Relaxed structures: Mg5Zn3

In Mg5Zn3, one Zn atom in 12 was replaced by Al, Ni or Sn. All runs used one cell of 32 atoms, in which the atoms and the lattice relaxed.

Mg5Zn3 (P63/mcm), relaxed in HSE06:
{"group": "P6_3/mcm", "cell": {"a": 8.077, "c": 5.606}, "sites": [["Mg", "4d", "1/3", "2/3", 0], ["Mg", "6g", 0, 0.2454, 0.25], ["Zn", "6g", 0, 0.3982, 0.75]]}

Al substituting for Zn in Mg5Zn3 (P63/mcm), 1 in 12, relaxed in r2SCAN:
{"group": "Amm2", "cell": {"a": 11.06, "b": 13.921, "c": 8.002}, "sites": [["Al", "2b", 0.5, 0, 0.5893], ["Mg", "2a", 0, 0, 0.2518], ["Mg", "2b", 0.5, 0, 0.2275], ["Mg", "4c", 0.2483, 0, 0.7572], ["Mg", "4d", 0, 0.1231, 0.8802], ["Mg", "4e", 0.5, 0.1259, 0.8742], ["Mg", "8f", 0.1251, 0.1638, 0.4996], ["Mg", "8f", 0.2489, 0.1233, 0.1248], ["Mg", "8f", 0.3744, 0.1726, 0.4996], ["Zn", "2a", 0, 0, 0.6075], ["Zn", "4c", 0.2636, 0, 0.4017], ["Zn", "4d", 0, 0.2004, 0.2004], ["Zn", "4e", 0.5, 0.1974, 0.1984], ["Zn", "8f", 0.2455, 0.1987, 0.8009]]}

Al substituting for Zn in Mg5Zn3 (P63/mcm), 1 in 12, relaxed in PBEsol:
{"group": "Amm2", "cell": {"a": 11.03, "b": 13.901, "c": 7.988}, "sites": [["Al", "2b", 0.5, 0, 0.5885], ["Mg", "2a", 0, 0, 0.2512], ["Mg", "2b", 0.5, 0, 0.2257], ["Mg", "4c", 0.248, 0, 0.7581], ["Mg", "4d", 0, 0.1229, 0.8807], ["Mg", "4e", 0.5, 0.1256, 0.8744], ["Mg", "8f", 0.125, 0.1635, 0.4993], ["Mg", "8f", 0.2488, 0.123, 0.1247], ["Mg", "8f", 0.3743, 0.173, 0.4997], ["Zn", "2a", 0, 0, 0.6073], ["Zn", "4c", 0.2642, 0, 0.4021], ["Zn", "4d", 0, 0.2008, 0.2004], ["Zn", "4e", 0.5, 0.1974, 0.199], ["Zn", "8f", 0.2451, 0.1989, 0.8007]]}

Al substituting for Zn in Mg5Zn3 (P63/mcm), 1 in 12, relaxed in HSE06:
{"group": "Amm2", "cell": {"a": 11.151, "b": 14.081, "c": 8.105}, "sites": [["Al", "2b", 0.5, 0, 0.5908], ["Mg", "2a", 0, 0, 0.2497], ["Mg", "2b", 0.5, 0, 0.2289], ["Mg", "4c", 0.249, 0, 0.7584], ["Mg", "4d", 0, 0.1223, 0.8808], ["Mg", "4e", 0.5, 0.1249, 0.8749], ["Mg", "8f", 0.125, 0.1644, 0.4995], ["Mg", "8f", 0.2491, 0.1225, 0.1236], ["Mg", "8f", 0.3747, 0.1715, 0.4999], ["Zn", "2a", 0, 0, 0.6059], ["Zn", "4c", 0.261, 0, 0.402], ["Zn", "4d", 0, 0.2007, 0.2004], ["Zn", "4e", 0.5, 0.1979, 0.1989], ["Zn", "8f", 0.2465, 0.1992, 0.8004]]}

Ni substituting for Zn in Mg5Zn3 (P63/mcm), 1 in 12, relaxed in r2SCAN:
{"group": "Amm2", "cell": {"a": 11.149, "b": 13.703, "c": 7.905}, "sites": [["Mg", "2a", 0, 0, 0.2489], ["Mg", "2b", 0.5, 0, 0.2595], ["Mg", "4c", 0.2638, 0, 0.7483], ["Mg", "4d", 0, 0.1234, 0.8762], ["Mg", "4e", 0.5, 0.1187, 0.868], ["Mg", "8f", 0.1253, 0.1667, 0.5016], ["Mg", "8f", 0.2507, 0.1236, 0.1228], ["Mg", "8f", 0.3772, 0.1605, 0.5029], ["Ni", "2b", 0.5, 0, 0.5991], ["Zn", "2a", 0, 0, 0.6028], ["Zn", "4c", 0.25, 0, 0.3972], ["Zn", "4d", 0, 0.1985, 0.1998], ["Zn", "4e", 0.5, 0.1989, 0.1966], ["Zn", "8f", 0.2523, 0.2003, 0.8021]]}

Ni substituting for Zn in Mg5Zn3 (P63/mcm), 1 in 12, relaxed in PBEsol:
{"group": "Amm2", "cell": {"a": 11.116, "b": 13.68, "c": 7.887}, "sites": [["Mg", "2a", 0, 0, 0.2475], ["Mg", "2b", 0.5, 0, 0.2598], ["Mg", "4c", 0.2642, 0, 0.7489], ["Mg", "4d", 0, 0.1229, 0.8766], ["Mg", "4e", 0.5, 0.1185, 0.8683], ["Mg", "8f", 0.1253, 0.1669, 0.5019], ["Mg", "8f", 0.2507, 0.1231, 0.1222], ["Mg", "8f", 0.3771, 0.1601, 0.5028], ["Ni", "2b", 0.5, 0, 0.5996], ["Zn", "2a", 0, 0, 0.6017], ["Zn", "4c", 0.2489, 0, 0.3975], ["Zn", "4d", 0, 0.1988, 0.2003], ["Zn", "4e", 0.5, 0.1992, 0.1966], ["Zn", "8f", 0.2526, 0.2008, 0.8018]]}

Sn substituting for Zn in Mg5Zn3 (P63/mcm), 1 in 12, relaxed in r2SCAN:
{"group": "Amm2", "cell": {"a": 11.132, "b": 13.986, "c": 8.031}, "sites": [["Mg", "2a", 0, 0, 0.2467], ["Mg", "2b", 0.5, 0, 0.2293], ["Mg", "4c", 0.2393, 0, 0.7585], ["Mg", "4d", 0, 0.1243, 0.8777], ["Mg", "4e", 0.5, 0.1314, 0.8809], ["Mg", "8f", 0.1242, 0.1657, 0.4998], ["Mg", "8f", 0.2481, 0.124, 0.1246], ["Mg", "8f", 0.373, 0.1737, 0.4976], ["Sn", "2b", 0.5, 0, 0.603], ["Zn", "2a", 0, 0, 0.6035], ["Zn", "4c", 0.251, 0, 0.3988], ["Zn", "4d", 0, 0.1992, 0.1991], ["Zn", "4e", 0.5, 0.197, 0.1992], ["Zn", "8f", 0.2445, 0.1981, 0.8001]]}

Sn substituting for Zn in Mg5Zn3 (P63/mcm), 1 in 12, relaxed in PBEsol:
{"group": "Amm2", "cell": {"a": 11.092, "b": 13.964, "c": 8.017}, "sites": [["Mg", "2a", 0, 0, 0.2472], ["Mg", "2b", 0.5, 0, 0.2262], ["Mg", "4c", 0.2398, 0, 0.7597], ["Mg", "4d", 0, 0.124, 0.8782], ["Mg", "4e", 0.5, 0.1305, 0.8816], ["Mg", "8f", 0.1242, 0.1653, 0.4994], ["Mg", "8f", 0.248, 0.1236, 0.1244], ["Mg", "8f", 0.3729, 0.1743, 0.4978], ["Sn", "2b", 0.5, 0, 0.6007], ["Zn", "2a", 0, 0, 0.6039], ["Zn", "4c", 0.2527, 0, 0.3995], ["Zn", "4d", 0, 0.1995, 0.1991], ["Zn", "4e", 0.5, 0.1973, 0.2002], ["Zn", "8f", 0.2444, 0.1983, 0.7998]]}

Sn substituting for Zn in Mg5Zn3 (P63/mcm), 1 in 12, relaxed in HSE06:
{"group": "Amm2", "cell": {"a": 11.191, "b": 14.152, "c": 8.144}, "sites": [["Mg", "2a", 0, 0, 0.2452], ["Mg", "2b", 0.5, 0, 0.2278], ["Mg", "4c", 0.2403, 0, 0.7606], ["Mg", "4d", 0, 0.1234, 0.8787], ["Mg", "4e", 0.5, 0.1303, 0.8811], ["Mg", "8f", 0.1242, 0.166, 0.4999], ["Mg", "8f", 0.2483, 0.1231, 0.1234], ["Mg", "8f", 0.3733, 0.1733, 0.4981], ["Sn", "2b", 0.5, 0, 0.6021], ["Zn", "2a", 0, 0, 0.603], ["Zn", "4c", 0.2506, 0, 0.3999], ["Zn", "4d", 0, 0.1994, 0.1994], ["Zn", "4e", 0.5, 0.1972, 0.1995], ["Zn", "8f", 0.2449, 0.1989, 0.7995]]}
